Relaxed surfaces of ScInSn2Co2Ni2 (P-4m2)

Miller indices refer to the conventional cell with roughly a = 4.4 Å, c = 6.2 Å. A slab's termination, or an adsorbate's site, needn't be the most stable one. Unless it was free, the lattice is the bulk crystal's, which may come from another functional.

A (100) slab with O added as an adsorbate (Co16In8Ni16OSc8Sn16, net moment 0.6 μB), relaxed in r2SCAN with the first 32 atoms held:
65
Lattice="8.806 0 0 0 12.6576 0 0 0 21.5045" pbc="T T F"
In 2.201 3.097 5.832
In 6.604 3.097 5.832
In 2.201 9.426 5.832
In 6.604 9.426 5.832
Co 0 4.718 6.227
Co 4.403 4.718 6.227
Sn 2.201 6.322 6.225
Sn 6.604 6.322 6.225
Co 0 11.047 6.227
Co 4.403 11.047 6.227
Sn 2.201 12.651 6.225
Sn 6.604 12.651 6.225
Ni 0 1.568 6.382
Ni 4.403 1.568 6.382
Ni 0 7.897 6.382
Ni 4.403 7.897 6.382
Sc 0 0 8.401
Sc 4.403 0 8.401
Co 2.201 1.594 8.401
Co 6.604 1.594 8.401
Sn 0 3.164 8.401
Sn 4.403 3.164 8.401
Ni 2.201 4.74 8.401
Ni 6.604 4.74 8.401
Sc 0 6.329 8.401
Sc 4.403 6.329 8.401
Co 2.201 7.923 8.401
Co 6.604 7.923 8.401
Sn 0 9.493 8.401
Sn 4.403 9.493 8.401
Ni 2.201 11.068 8.401
Ni 6.604 11.068 8.401
In 2.201 3.151 10.51
In 6.604 3.174 10.533
Sn 2.201 6.317 10.53
In 2.201 9.485 10.519
Sn 2.201 0.001 10.62
Sn 6.604 0.006 10.592
In 6.604 9.448 10.558
Ni 4.411 1.549 10.657
Ni 8.798 1.549 10.657
Co 0.024 4.763 10.748
Co 4.379 4.763 10.748
Sn 6.604 6.331 10.674
Ni 0.046 7.842 10.723
Ni 4.357 7.842 10.723
Co 4.412 11.06 10.693
Co 8.797 11.06 10.693
Ni 6.604 11.027 12.542
Co 2.201 1.731 12.625
Co 6.604 1.687 12.619
Ni 2.201 4.484 12.616
Ni 6.604 4.651 12.597
Ni 2.201 10.977 12.563
Co 6.604 7.996 12.726
Co 2.201 8.195 12.702
Sc 4.405 0.008 12.86
Sc 8.804 0.008 12.86
Sc 0.229 6.319 13.005
Sc 4.174 6.319 13.005
Sn 4.449 3.16 13.053
Sn 8.76 3.16 13.053
Sn 4.447 9.566 13.053
Sn 8.762 9.566 13.053
O 2.201 6.347 13.559
